Relaxed point defects in Mg4Ta2O9 (P-3c1)

Each is one defect in a periodic cell, named by the atoms that it adds and removes. Nearby atoms may have rearranged, and its site needn't be the most stable one. Unless it was free, the lattice is the bulk crystal's, which may come from another functional.

Ta in place of one O atom (Mg32O71Ta17, charge +7), loosely relaxed in r2SCAN:
120
Lattice="10.3113 0 0 5.1557 8.9299 0 0 0 14.0295" pbc="T T T"
Mg 10.173 3.139 0.044
Mg 7.688 7.436 0.131
Mg 12.831 7.407 0.097
O 3.396 0.109 1.08
O 3.457 2.977 1.095
O 8.671 5.888 1.147
O 11.025 7.331 1.143
O 8.504 0.076 1.206
O 8.47 2.875 1.227
O 5.935 4.454 1.235
O 11.11 4.534 1.187
O 3.506 5.899 1.2
O 5.872 7.347 1.21
O 5.987 1.48 1.266
Ta 12.85 4.442 1.861
Ta 10.193 8.818 1.879
Ta 7.758 4.483 1.96
Ta 15.235 8.671 2.103
Mg 5.103 2.949 2.312
Mg 7.668 1.498 2.648
Mg 5.134 5.817 2.64
Mg 10.27 5.915 2.604
O 12.023 3.011 3.411
O 6.68 8.925 3.401
O 6.584 0.007 3.539
O 9.593 1.204 3.45
O 4.348 1.453 3.482
O 6.787 3.124 3.511
O 4.036 4.291 3.463
O 9.132 4.443 3.474
O 6.926 5.696 3.492
O 12.121 5.663 3.485
O 4.355 7.537 3.525
O 9.523 7.695 3.452
Ta 2.533 1.448 4.143
Mg 10.151 2.993 4.332
Mg 7.716 7.306 4.321
Mg 12.809 7.387 4.354
Mg 5.171 2.996 4.78
Ta 7.675 4.463 5.037
Ta 12.791 4.564 4.993
Ta 10.431 8.854 5.008
Ta 15.34 8.857 5.091
O 3.311 0.103 5.503
O 0.963 1.475 5.567
O 3.279 2.815 5.561
O 6.078 7.479 5.749
O 8.68 2.996 5.755
O 11.114 4.305 5.763
O 8.43 6.031 5.787
O 13.621 5.995 5.807
O 11.273 7.419 5.801
O 13.659 8.772 5.824
O 5.836 1.487 5.895
O 5.99 4.314 5.926
Mg 10.258 5.94 6.834
Mg 7.712 1.492 6.865
Mg 5.12 5.92 6.881
Mg 2.551 1.487 7.052
Mg 10.247 3.044 7.342
Mg 7.66 7.369 7.354
Mg 12.857 7.424 7.38
Mg 5.236 2.965 7.569
O 9.389 1.385 8.08
O 4.229 4.558 8.143
O 9.526 7.428 8.065
O 1.692 0.09 8.176
O 6.853 0.127 8.173
O 4.155 1.444 8.211
O 1.76 2.918 8.171
O 7.06 2.882 8.217
O 9.424 4.644 8.165
O 6.699 5.859 8.195
O 11.862 5.87 8.171
O 4.397 7.371 8.188
Ta 7.734 4.485 9.024
Ta 12.843 4.464 9.008
Ta 10.29 8.91 8.987
Ta 15.439 8.922 9.034
Mg 7.711 1.497 9.711
Mg 10.298 5.941 9.701
Mg 5.133 5.966 9.733
Mg 2.55 1.468 9.779
O 8.806 0.028 10.514
O 5.88 1.282 10.463
O 11.025 1.292 10.531
O 3.27 3.17 10.493
O 8.467 3.186 10.498
O 6.222 4.464 10.493
O 11.37 4.454 10.52
O 13.593 5.749 10.475
O 8.453 5.769 10.487
O 11.046 7.636 10.471
O 5.882 7.652 10.548
O 8.807 8.902 10.478
Mg 5.118 2.966 11.184
Mg 10.272 2.98 11.289
Mg 7.724 7.447 11.314
Mg 12.889 7.437 11.292
Ta 10.295 0.013 12.036
Ta 7.694 4.49 11.981
Ta 12.842 4.453 11.993
Ta 10.315 8.911 11.956
O 4.43 1.581 12.718
O 4.293 4.378 12.74
O 6.811 3.015 12.799
O 9.432 4.393 12.774
O 6.949 6.016 12.849
O 12.117 6.007 12.823
O 9.293 7.54 12.802
O 14.457 7.528 12.845
O 11.997 8.795 12.848
O 11.922 3.042 12.927
O 6.822 8.85 12.925
O 9.59 1.556 12.953
Mg 2.716 1.489 13.657
Mg 7.716 1.473 13.72
Mg 5.107 5.963 13.674
Mg 10.267 6.005 13.654
Mg 5.173 3.008 13.86

Ta in place of one O atom (Mg32O71Ta17, charge +6, atomic moments summing to 0.5 μB), loosely relaxed in r2SCAN:
120
Lattice="10.3113 0 0 5.1557 8.9299 0 0 0 14.0295" pbc="T T T"
Mg 10.193 3.067 0.099
Mg 7.683 7.432 0.133
Mg 12.834 7.421 0.106
O 3.413 0.089 1.068
O 3.46 2.982 1.1
O 11.032 7.331 1.146
O 8.489 0.114 1.163
O 8.438 2.895 1.218
O 5.926 4.465 1.235
O 11.113 4.539 1.189
O 3.497 5.902 1.187
O 8.671 5.894 1.153
O 5.865 7.337 1.178
O 5.978 1.488 1.265
Ta 12.854 4.449 1.869
Ta 10.199 8.821 1.885
Ta 7.745 4.494 1.963
Ta 15.3 8.799 1.954
Mg 5.105 2.96 2.32
Mg 5.127 5.898 2.639
Mg 10.271 5.915 2.61
Mg 7.695 1.497 2.653
O 12.032 3.036 3.426
O 6.717 8.884 3.441
O 6.585 0.016 3.532
O 9.562 1.21 3.483
O 4.344 1.459 3.485
O 6.785 3.125 3.517
O 4.04 4.316 3.462
O 9.131 4.442 3.476
O 6.924 5.7 3.502
O 12.126 5.68 3.486
O 4.423 7.599 3.539
O 9.532 7.692 3.461
Ta 2.508 1.439 4.125
Mg 10.144 2.969 4.321
Mg 7.719 7.313 4.341
Mg 12.849 7.411 4.321
Mg 5.161 2.998 4.78
Ta 7.674 4.458 5.033
Ta 12.79 4.565 4.994
Ta 15.333 8.825 5.034
Ta 10.438 8.857 5.005
O 3.334 0.111 5.515
O 0.977 1.473 5.541
O 3.285 2.828 5.568
O 8.681 3.005 5.768
O 11.111 4.31 5.768
O 8.433 6.027 5.791
O 13.627 5.996 5.811
O 11.274 7.421 5.803
O 6.099 7.494 5.8
O 13.668 8.762 5.832
O 5.844 1.492 5.898
O 5.991 4.311 5.935
Mg 10.255 5.941 6.833
Mg 7.721 1.482 6.855
Mg 5.126 5.93 6.875
Mg 2.556 1.484 7.033
Mg 10.251 3.039 7.326
Mg 7.645 7.372 7.341
Mg 12.862 7.424 7.358
Mg 5.237 2.965 7.557
O 9.385 1.39 8.086
O 4.23 4.558 8.149
O 9.519 7.424 8.074
O 1.699 0.097 8.184
O 6.851 0.122 8.177
O 4.159 1.441 8.212
O 1.765 2.918 8.167
O 7.058 2.877 8.222
O 9.424 4.639 8.17
O 6.704 5.853 8.204
O 11.864 5.872 8.173
O 4.393 7.363 8.194
Ta 7.734 4.477 9.036
Ta 12.841 4.464 9.014
Ta 10.289 8.905 8.996
Ta 15.438 8.92 9.023
Mg 7.708 1.49 9.711
Mg 10.297 5.937 9.702
Mg 5.129 5.961 9.727
Mg 2.546 1.464 9.772
O 8.802 0.015 10.5
O 5.874 1.279 10.469
O 11.02 1.29 10.519
O 3.271 3.166 10.491
O 8.469 3.178 10.504
O 11.365 4.447 10.522
O 6.221 4.459 10.493
O 13.588 5.749 10.478
O 8.459 5.759 10.5
O 5.881 7.645 10.534
O 11.039 7.631 10.474
O 8.8 8.895 10.478
Mg 5.117 2.965 11.191
Mg 10.274 2.968 11.318
Mg 7.715 7.438 11.32
Mg 12.879 7.437 11.299
Ta 10.292 0.007 12.021
Ta 12.84 4.45 11.995
Ta 7.703 4.472 11.988
Ta 10.295 8.91 11.964
O 4.397 1.568 12.73
O 4.289 4.378 12.74
O 6.788 3.009 12.791
O 9.423 4.357 12.807
O 6.95 6.001 12.845
O 12.113 6.003 12.824
O 9.297 7.516 12.798
O 14.453 7.524 12.833
O 11.983 8.798 12.842
O 9.571 1.553 12.903
O 11.92 3.036 12.918
O 6.826 8.831 12.891
Mg 2.673 1.475 13.715
Mg 7.71 1.475 13.723
Mg 5.107 5.967 13.688
Mg 10.268 5.977 13.674
Mg 5.155 3.002 13.867
